Relaxed structures: P63/mmc Sr(0001) on I4/mmm Cs2HgO2(101)

4 cells of Sr(0001) on 2 of Cs2HgO2(101), with [11-20] along [010]; the film is strained by +2.7% and +1.9% in the plane and −0.9% along its normal. The learned potential PET-MAD placed the film on the substrate, for up to three pairs of terminations. DFT then relaxed up to 6 Å on each side of the interface, with the rest of the substrate held and the rest of the film rigid, and the same atoms of each slab alone.

The interface (20 Cs, 10 Hg, 20 O and 16 Sr atoms), relaxed in r2SCAN+rVV10:
66
Lattice="4.3577 0 0 0 15.2165 0 0 0 46.08" pbc="T T F"
Cs 0.001 0.507 6.743
Cs 2.179 8.116 6.743
O 0.005 3.069 7.781
O 2.183 10.677 7.781
Hg 4.357 5 8.051
Hg 2.178 12.608 8.051
O 4.351 6.955 8.396
O 2.172 14.563 8.396
Cs 2.175 2.128 9.563
Cs 4.354 9.737 9.563
Cs 2.177 6.685 10.857
Cs 4.356 14.294 10.857
O 0 1.843 11.752
O 2.179 9.452 11.752
Hg 0 3.744 12.32
Hg 2.179 11.352 12.32
O 0 5.644 12.888
O 2.179 13.252 12.888
Cs 2.179 0.823 13.721
Cs 0 8.432 13.721
Cs 2.179 5.416 15.094
Cs 0 13.025 15.094
O 0 0.596 15.927
O 2.179 8.204 15.927
Hg 0 2.496 16.495
Hg 2.179 10.104 16.495
O 0 4.396 17.063
O 2.179 12.005 17.063
Cs 0 7.184 17.896
Cs 2.179 14.792 17.896
Cs 2.179 4.168 19.269
Cs 0 11.777 19.269
O 2.179 6.956 20.102
O 0 14.564 20.102
Hg 0 1.248 20.67
Hg 2.179 8.856 20.67
O 4.344 3.098 21.328
O 2.179 10.734 21.291
Cs 2.174 13.582 22.022
Cs 4.348 5.964 22.239
Cs 4.356 10.253 23.208
Cs 2.143 2.675 23.548
O 4.357 13.057 24.168
O 2.15 5.814 24.404
Hg 4.309 14.872 25.02
Hg 2.185 7.771 25.524
O 4.226 1.553 25.67
Cs 2.164 11.94 25.694
Cs 4.321 4.739 25.768
Sr 4.059 1.315 27.976
Sr 4.042 9.342 28.366
Sr 1.953 5.585 29.123
O 1.858 10.317 29.136
Sr 1.815 12.647 29.227
Sr 1.869 9.755 31.51
Sr 1.845 2.362 31.917
Sr 4.075 6.11 32.382
Sr 4.01 13.822 32.387
Sr 4.039 1.015 35.59
Sr 1.861 4.819 35.59
Sr 4.039 8.623 35.59
Sr 1.861 12.427 35.59
Sr 1.866 2.284 39.01
Sr 4.045 6.088 39.01
Sr 1.866 9.892 39.01
Sr 4.045 13.696 39.01

The slab of I4/mmm Cs2HgO2(101) alone (20 Cs, 10 Hg and 20 O atoms), relaxed in r2SCAN+rVV10:
50
Lattice="4.3577 0 0 0 15.2165 0 0 0 33.6" pbc="T T F"
Cs 0.001 0.507 7.037
Cs 2.179 8.116 7.037
O 0.005 3.069 8.075
O 2.183 10.677 8.075
Hg 4.357 5 8.344
Hg 2.178 12.608 8.344
O 4.351 6.955 8.69
O 2.172 14.563 8.69
Cs 2.175 2.128 9.857
Cs 4.354 9.737 9.857
Cs 2.177 6.685 11.15
Cs 4.356 14.294 11.15
O 0 1.843 12.046
O 2.179 9.452 12.046
Hg 0 3.744 12.614
Hg 2.179 11.352 12.614
O 0 5.644 13.182
O 2.179 13.252 13.182
Cs 2.179 0.823 14.015
Cs 0 8.432 14.015
Cs 2.179 5.416 15.388
Cs 0 13.025 15.388
O 0 0.596 16.221
O 2.179 8.204 16.221
Hg 0 2.496 16.789
Hg 2.179 10.104 16.789
O 0 4.396 17.357
O 2.179 12.005 17.357
Cs 0 7.184 18.19
Cs 2.179 14.792 18.19
Cs 2.179 4.168 19.563
Cs 0 11.777 19.563
O 2.179 6.956 20.396
O 0 14.564 20.396
Hg 0 1.248 20.964
Hg 2.179 8.856 20.964
O 4.357 3.143 21.481
O 2.178 10.752 21.481
Cs 4.357 5.905 22.416
Cs 2.177 13.514 22.416
Cs 2.179 2.823 23.691
Cs 4.356 10.43 23.69
O 2.185 5.575 24.876
O 0.003 13.183 24.874
Hg 2.18 7.535 25.194
Hg 0.001 15.143 25.193
O 4.356 1.86 25.452
O 2.175 9.469 25.453
Cs 0.007 4.419 26.479
Cs 2.182 12.028 26.478

The strained slab of P63/mmc Sr(0001) alone (16 Sr atoms), relaxed in r2SCAN+rVV10:
16
Lattice="4.3577 0 0 0 15.2165 0 0 0 24" pbc="T T F"
Sr 4.011 0.899 6.842
Sr 1.833 4.703 6.842
Sr 4.009 8.508 6.839
Sr 1.829 12.31 6.842
Sr 1.826 2.168 10.261
Sr 4.008 5.973 10.26
Sr 1.825 9.776 10.261
Sr 4.002 13.579 10.261
Sr 4.001 0.879 13.742
Sr 1.822 4.683 13.742
Sr 4.001 8.487 13.742
Sr 1.822 12.291 13.742
Sr 1.828 2.147 17.161
Sr 4.007 5.952 17.161
Sr 1.828 9.756 17.161
Sr 4.007 13.56 17.161
